Relaxed structures: P21/c MoO2(010) on P63/mmc LiO(0001)

2 cells of MoO2(010) on 6 of LiO(0001), with [100] along [01-10]; the film is strained by −2.7% and −4.8% in the plane and +4.4% along its normal. The learned potential PET-MAD placed the film on the substrate, for up to three pairs of terminations. DFT then relaxed up to 6 Å on each side of the interface, with the rest of the substrate held and the rest of the film rigid, and the same atoms of each slab alone.

The interface (60 Li, 20 Mo and 100 O atoms), relaxed in r2SCAN+rVV10:
180
Lattice="-4.6507 -2.6851 0 4.6507 -8.0552 0 0 0 46.08" pbc="T T F"
Li 3.07 -5.391 6.743
Li 1.52 -2.706 6.743
Li -0.031 -0.021 6.743
O -0.042 -8.979 7.318
O -1.592 -6.294 7.318
O -3.142 -3.609 7.318
O 1.618 -6.23 7.473
O 0.068 -3.545 7.473
O -1.482 -0.86 7.473
Li 1.644 -9.789 8.004
Li 0.094 -7.104 8.004
Li -1.456 -4.419 8.004
Li 3.018 -7.21 8.225
Li 1.468 -4.525 8.225
Li -0.083 -1.84 8.225
O -0.026 -8.964 8.844
O -1.576 -6.279 8.844
O -3.126 -3.594 8.844
O 1.567 -6.256 8.999
O 0.017 -3.571 8.999
O -1.533 -0.886 8.999
Li -1.541 -8.051 10.017
Li 1.537 -8.062 10.033
Li -3.091 -5.366 10.017
Li -0.013 -5.377 10.033
Li -4.641 -2.681 10.017
Li -1.563 -2.692 10.033
O 0 -7.16 11.138
O 3.1 -7.16 11.138
O -1.55 -4.475 11.138
O 1.55 -4.475 11.138
O -3.1 -1.79 11.138
O 0 -1.79 11.138
Li 0 -8.95 11.907
Li -1.55 -6.265 11.907
Li 1.55 -6.265 11.907
Li -3.1 -3.58 11.907
Li 0 -3.58 11.907
Li -1.55 -0.895 11.907
O 0 -7.16 12.677
O 3.1 -7.16 12.677
O -1.55 -4.475 12.677
O 1.55 -4.475 12.677
O -3.1 -1.79 12.677
O 0 -1.79 12.677
Li 1.55 -8.055 13.798
Li 0 -5.37 13.798
Li 3.1 -5.37 13.798
Li -1.55 -2.685 13.798
Li 1.55 -2.685 13.798
Li 0 0 13.798
O 0 -8.95 14.919
O -1.55 -6.265 14.919
O 1.55 -6.265 14.919
O -3.1 -3.58 14.919
O 0 -3.58 14.919
O -1.55 -0.895 14.919
Li 0 -7.16 15.688
Li 3.1 -7.16 15.688
Li -1.55 -4.475 15.688
Li 1.55 -4.475 15.688
Li -3.1 -1.79 15.688
Li 0 -1.79 15.688
O 0 -8.95 16.458
O -1.55 -6.265 16.458
O 1.55 -6.265 16.458
O -3.1 -3.58 16.458
O 0 -3.58 16.458
O -1.55 -0.895 16.458
Li 1.55 -8.055 17.579
Li 0 -5.37 17.579
Li 3.1 -5.37 17.579
Li -1.55 -2.685 17.579
Li 1.55 -2.685 17.579
Li 0 0 17.579
O 0 -7.16 18.7
O 3.1 -7.16 18.7
O -1.55 -4.475 18.7
O 1.55 -4.475 18.7
O -3.1 -1.79 18.7
O 0 -1.79 18.7
Li 0 -8.95 19.47
Li -1.55 -6.265 19.47
Li 1.55 -6.265 19.47
Li -3.1 -3.58 19.47
Li 0 -3.58 19.47
Li -1.55 -0.895 19.47
O 0 -7.159 20.222
O 3.1 -7.162 20.226
O -1.547 -4.473 20.225
O 1.55 -4.471 20.229
O -3.099 -1.789 20.223
O -0.001 -1.791 20.228
Li 1.573 -8.037 21.368
Li 3.069 -5.379 21.367
Li 0.025 -5.347 21.399
Li -1.524 -2.676 21.394
Li 1.533 -2.682 21.382
Li -0.019 -0.023 21.363
O 0.018 -8.932 22.412
O -3.087 -3.57 22.4
O 1.544 -6.273 22.459
O -1.521 -6.237 22.462
O -1.56 -0.903 22.544
O -0.021 -3.586 22.595
Li 1.496 -9.872 23.19
Li -0.038 -7.172 23.195
Li -1.61 -4.488 23.27
Li 3.198 -7.117 23.414
Li 1.646 -4.375 23.484
Li 0.034 -1.768 23.487
O 0.072 -8.895 23.91
O -3.084 -3.539 23.894
O 1.532 -6.27 23.961
O -1.44 -6.207 23.965
O 3.03 -8.981 24.054
O -0.086 -3.594 24.108
Li 1.532 -8.043 24.774
Li 0.085 -5.363 24.871
Li -1.775 -2.681 24.96
O 1.474 -7.922 26.629
O 1.213 -5.199 26.567
O 1.456 -2.543 26.613
O -2.852 -2.506 26.687
Mo -3.521 -3.873 27.932
Mo 1.218 -9.252 28.014
Mo 1.078 -6.542 27.95
Mo 1.155 -3.866 27.989
O -0.139 -7.93 28.615
O 4.522 -7.858 28.613
O -0.139 -2.57 28.634
O -0.14 -5.168 28.707
O -2.267 -6.564 29.427
O 2.247 -6.543 29.374
O -2.424 -3.869 29.402
O 2.39 -9.231 29.451
Mo -1.14 -8.041 30.395
Mo 3.449 -7.754 30.444
Mo -1.213 -5.082 30.449
Mo -1.139 -2.678 30.409
O -0.104 -6.532 31.306
O -0.096 -1.156 31.294
O 0.044 -9.266 31.408
O 0.03 -3.902 31.416
O 2.346 -5.235 31.897
O -2.303 -2.552 31.902
O 2.231 -7.855 31.968
O -2.431 -5.175 31.979
Mo 1.112 -6.417 32.904
Mo -3.539 -3.732 32.904
Mo 1.235 -9.362 32.965
Mo 1.235 -3.992 32.965
O 0.161 -7.916 33.93
O 0.161 -2.546 33.93
O 0.042 -10.548 34.014
O 0.042 -5.178 34.014
O 2.352 -6.509 34.423
O -2.299 -3.824 34.423
O 2.472 -9.259 34.532
O -2.178 -6.574 34.532
Mo -1.087 -8.015 35.418
Mo -1.087 -2.645 35.418
Mo 3.468 -7.753 35.476
Mo -1.183 -5.068 35.476
O -0.105 -6.505 36.493
O -0.105 -1.135 36.493
O 0.018 -9.261 36.551
O 0.018 -3.89 36.551
O 2.304 -7.864 37.142
O -2.347 -5.178 37.142
O 2.403 -5.24 37.062
O -2.248 -2.555 37.062
Mo 1.113 -6.481 37.916
Mo -3.538 -3.796 37.916
Mo 1.196 -9.335 37.982
Mo 1.196 -3.965 37.982
O 0.596 -7.897 39.091
O 0.596 -2.527 39.091
O 1.047 -5.245 39.365
O -3.604 -2.56 39.365

The strained slab of P21/c MoO2(010) alone (20 Mo and 40 O atoms), relaxed in r2SCAN+rVV10:
60
Lattice="-4.6507 -2.6851 0 4.6507 -8.0552 0 0 0 25.92" pbc="T T F"
O 1.546 -7.837 6.689
O -3.108 -5.152 6.687
O 1.55 -5.111 6.689
O -3.1 -2.425 6.689
Mo 1.192 -9.164 8.036
Mo 1.106 -6.473 7.968
Mo -3.545 -3.788 7.968
Mo 1.192 -3.794 8.035
O -0.158 -7.858 8.61
O -0.158 -2.488 8.61
O -0.149 -10.465 8.662
O -0.149 -5.095 8.662
O 2.23 -6.473 9.422
O -2.421 -3.789 9.422
O 2.392 -9.164 9.478
O -2.258 -6.479 9.477
Mo -1.123 -7.971 10.414
Mo -1.123 -2.601 10.414
Mo 3.462 -7.682 10.459
Mo -1.189 -4.997 10.459
O -0.078 -6.455 11.309
O -0.078 -1.085 11.309
O 0.063 -9.195 11.416
O 0.063 -3.825 11.416
O 2.373 -5.163 11.917
O -2.278 -2.478 11.917
O 2.246 -7.782 11.988
O -2.405 -5.097 11.988
Mo 1.131 -6.343 12.915
Mo -3.52 -3.658 12.915
Mo 1.254 -9.288 12.976
Mo 1.254 -3.918 12.976
O 0.18 -7.842 13.941
O 0.18 -2.472 13.941
O 0.061 -10.474 14.025
O 0.061 -5.104 14.025
O 2.371 -6.435 14.434
O -2.28 -3.75 14.434
O 2.491 -9.185 14.543
O -2.159 -6.5 14.543
Mo -1.068 -7.941 15.429
Mo -1.068 -2.571 15.429
Mo 3.487 -7.679 15.487
Mo -1.164 -4.994 15.487
O -0.086 -6.431 16.504
O -0.086 -1.061 16.504
O 0.037 -9.187 16.562
O 0.037 -3.816 16.562
O 2.422 -5.166 17.073
O -2.229 -2.481 17.073
O 2.323 -7.789 17.153
O -2.328 -5.104 17.153
Mo 1.132 -6.407 17.926
Mo -3.518 -3.722 17.926
Mo 1.215 -9.261 17.993
Mo 1.215 -3.891 17.993
O 0.615 -7.823 19.102
O 0.615 -2.453 19.102
O 1.066 -5.171 19.376
O -3.585 -2.486 19.376
